Relaxed surfaces of Mg2Si (Fm-3m)

Miller indices refer to the conventional cell with roughly a = 6.3 Å. A slab's termination, or an adsorbate's site, needn't be the most stable one. Unless it was free, the lattice is the bulk crystal's, which may come from another functional.

A (111) slab (8 Mg and 4 Si atoms), relaxed in PBEsol:
12
Lattice="4.4728 0 0 -2.2364 3.8735 0 0 0 27.102" pbc="T T F"
Mg 2.236 1.291 7.352
Si 0 0 8.027
Mg 0 2.582 9.012
Mg 0 0 10.803
Si 0 2.582 11.73
Mg 2.236 1.291 12.636
Mg 0 2.582 14.466
Si 2.236 1.291 15.372
Mg 0 0 16.299
Mg 2.236 1.291 18.09
Si 0 0 19.075
Mg 0 2.582 19.75

A (221) slab (20 Mg and 10 Si atoms), relaxed in PBEsol:
30
Lattice="4.4728 0 0 0 13.4183 0 0 0 24.8624" pbc="T T F"
Mg 2.236 1.485 7.277
Si 0 0.027 7.639
Mg 2.236 12.131 8.239
Mg 0 5.166 8.402
Si 2.236 3.758 8.665
Mg 0 2.215 9.264
Mg 2.236 8.848 9.456
Si 0 7.465 9.789
Mg 2.236 5.931 10.346
Mg 0 12.732 10.284
Si 2.236 11.176 10.789
Mg 2.236 2.994 11.333
Mg 0 9.719 11.389
Si 0 1.507 11.914
Mg 2.236 0.024 12.429
Mg 0 6.686 12.433
Si 2.236 5.202 12.948
Mg 0 3.715 13.529
Mg 2.236 10.408 13.473
Si 0 8.952 14.073
Mg 0 0.778 14.516
Mg 2.236 7.395 14.579
Si 2.236 12.663 15.074
Mg 0 11.279 15.407
Mg 2.236 4.494 15.598
Si 0 2.951 16.198
Mg 2.236 1.544 16.461
Mg 0 7.996 16.623
Si 2.236 6.682 17.223
Mg 0 5.224 17.585

A (331) slab (20 Mg and 10 Si atoms), relaxed in PBEsol:
30
Lattice="4.4728 0 0 2.2364 9.7482 0 0 0 28.106" pbc="T T F"
Mg 2.236 1.51 7.292
Si 4.473 0.027 7.474
Mg 4.473 8.398 7.925
Mg 4.473 5.007 8.775
Si 2.236 3.606 8.953
Mg 4.473 2 9.35
Mg 2.236 8.768 10.024
Si 4.473 7.183 10.359
Mg 2.236 5.663 10.793
Mg 2.236 2.57 11.502
Si 4.473 1.021 11.901
Mg 4.473 9.247 12.229
Mg 4.473 6.145 12.96
Si 2.236 4.627 13.339
Mg 4.473 3.067 13.691
Mg 4.473 0.012 14.415
Si 4.473 8.199 14.767
Mg 2.236 6.682 15.146
Mg 2.236 3.579 15.877
Si 4.473 2.057 16.205
Mg 2.236 0.509 16.604
Mg 4.473 7.163 17.313
Si 2.236 5.644 17.747
Mg 4.473 4.058 18.082
Mg 4.473 1.079 18.756
Si 4.473 9.221 19.153
Mg 2.236 7.819 19.331
Mg 2.236 4.428 20.181
Si 4.473 3.051 20.632
Mg 2.236 1.568 20.814

A (110) slab (28 Mg and 14 Si atoms), relaxed in PBEsol:
42
Lattice="4.4728 0 0 0 12.6509 0 0 0 29.9747" pbc="T T F"
Si 0 12.644 7.126
Mg 2.236 1.468 7.268
Mg 2.236 11.177 7.285
Si 2.236 3.171 9.345
Mg 0 1.513 9.381
Si 2.236 9.481 9.373
Mg 0 11.137 9.393
Mg 0 4.568 9.507
Mg 0 8.083 9.519
Mg 2.236 1.586 11.612
Mg 2.236 4.726 11.618
Si 0 6.323 11.567
Mg 2.236 7.915 11.634
Mg 2.236 11.075 11.628
Si 0 0.002 11.675
Mg 0 1.574 13.87
Si 2.236 3.17 13.858
Mg 0 4.73 13.861
Mg 0 7.92 13.868
Si 2.236 9.482 13.887
Mg 0 11.081 13.876
Mg 2.236 1.589 16.105
Mg 2.236 4.733 16.098
Si 0 6.331 16.087
Mg 2.236 7.893 16.106
Mg 2.236 11.084 16.114
Si 0 12.644 16.117
Si 2.236 3.161 18.3
Mg 0 4.739 18.346
Mg 0 7.899 18.341
Mg 0 1.576 18.363
Si 2.236 9.491 18.407
Mg 0 11.088 18.357
Mg 2.236 7.731 20.456
Mg 2.236 11.246 20.468
Mg 2.236 1.65 20.593
Mg 2.236 4.676 20.581
Si 0 6.333 20.602
Si 0 12.643 20.63
Mg 0 1.695 22.706
Mg 0 4.637 22.689
Si 2.236 3.169 22.849

A (110) slab (14 Mg and 7 Si atoms), relaxed in PBEsol:
21
Lattice="4.4728 0 0 0 6.3254 0 0 0 27.7383" pbc="T T F"
Si 0 0 7.127
Mg 2.236 1.455 7.249
Mg 2.236 4.871 7.249
Si 2.236 3.163 9.35
Mg 0 1.55 9.385
Mg 0 4.776 9.385
Si 0 0 11.648
Mg 2.236 1.568 11.625
Mg 2.236 4.758 11.625
Mg 0 1.572 13.869
Si 2.236 3.163 13.869
Mg 0 4.754 13.869
Si 0 0 16.09
Mg 2.236 1.568 16.113
Mg 2.236 4.758 16.113
Mg 0 1.55 18.353
Si 2.236 3.163 18.389
Mg 0 4.776 18.353
Mg 2.236 1.455 20.49
Mg 2.236 4.871 20.49
Si 0 0 20.611
